Relaxed crystal structures

BiIrS (P213), relaxed in r2SCAN:
{"group": "P2_13", "cell": {"a": 6.185}, "sites": [["Bi", "4a", 0.3713, 0.3713, 0.3713], ["Ir", "4a", 0.0217, 0.0217, 0.0217], ["S", "4a", 0.6176, 0.6176, 0.6176]]}

LaIrSi (P213), relaxed in r2SCAN:
{"group": "P2_13", "cell": {"a": 6.412}, "sites": [["La", "4a", 0.1385, 0.1385, 0.1385], ["Ir", "4a", 0.4253, 0.4253, 0.4253], ["Si", "4a", 0.843, 0.843, 0.843]]}

BaIrP (P213), relaxed in r2SCAN:
{"group": "P2_13", "cell": {"a": 6.502}, "sites": [["Ba", "4a", 0.1297, 0.1297, 0.1297], ["Ir", "4a", 0.4025, 0.4025, 0.4025], ["P", "4a", 0.8469, 0.8469, 0.8469]]}

BaPtTe (P213), relaxed in r2SCAN:
{"group": "P2_13", "cell": {"a": 7.152}, "sites": [["Ba", "4a", 0.183, 0.183, 0.183], ["Pt", "4a", 0.4268, 0.4268, 0.4268], ["Te", "4a", 0.7978, 0.7978, 0.7978]]}

AcIrS (P213), relaxed in r2SCAN:
{"group": "P2_13", "cell": {"a": 6.419}, "sites": [["Ac", "4a", 0.0862, 0.0862, 0.0862], ["Ir", "4a", 0.4141, 0.4141, 0.4141], ["S", "4a", 0.8151, 0.8151, 0.8151]]}

AcRhTe (P213), relaxed in r2SCAN:
{"group": "P2_13", "cell": {"a": 6.914}, "sites": [["Ac", "4a", 0.1206, 0.1206, 0.1206], ["Rh", "4a", 0.4658, 0.4658, 0.4658], ["Te", "4a", 0.8349, 0.8349, 0.8349]]}

PtSnTe (P213), relaxed in r2SCAN:
{"group": "P2_13", "cell": {"a": 6.544}, "sites": [["Sn", "4a", 0.374, 0.374, 0.374], ["Pt", "4a", -0.0035, -0.0035, -0.0035], ["Te", "4a", 0.627, 0.627, 0.627]]}

ThIrAs (P213), relaxed in r2SCAN:
{"group": "P2_13", "cell": {"a": 6.534}, "sites": [["Th", "4a", 0.22, 0.22, 0.22], ["Ir", "4a", 0.4585, 0.4585, 0.4585], ["As", "4a", 0.7757, 0.7757, 0.7757]]}

ThIrSb (F-43m), relaxed in r2SCAN:
{"group": "F-43m", "cell": {"a": 6.737}, "sites": [["Th", "4a", 0, 0, 0], ["Ir", "4c", 0.25, 0.25, 0.25], ["Sb", "4b", 0.5, 0.5, 0.5]]}

AcPtSb (P213), relaxed in r2SCAN:
{"group": "P2_13", "cell": {"a": 7.045}, "sites": [["Ac", "4a", 0.2163, 0.2163, 0.2163], ["Pt", "4a", 0.4545, 0.4545, 0.4545], ["Sb", "4a", 0.7769, 0.7769, 0.7769]]}

AcPdBi (F-43m), relaxed in r2SCAN:
{"group": "F-43m", "cell": {"a": 7.116}, "sites": [["Ac", "4a", 0, 0, 0], ["Pd", "4c", 0.25, 0.25, 0.25], ["Bi", "4b", 0.5, 0.5, 0.5]]}

LaPtSb (F-43m), relaxed in r2SCAN:
{"group": "F-43m", "cell": {"a": 6.838}, "sites": [["La", "4a", 0, 0, 0], ["Pt", "4c", 0.25, 0.25, 0.25], ["Sb", "4b", 0.5, 0.5, 0.5]]}

ThTeSe (P213), relaxed in r2SCAN:
{"group": "P2_13", "cell": {"a": 7.407}, "sites": [["Th", "4a", 0.0438, 0.0438, 0.0438], ["Se", "4a", 0.7014, 0.7014, 0.7014], ["Te", "4a", 0.2968, 0.2968, 0.2968]]}
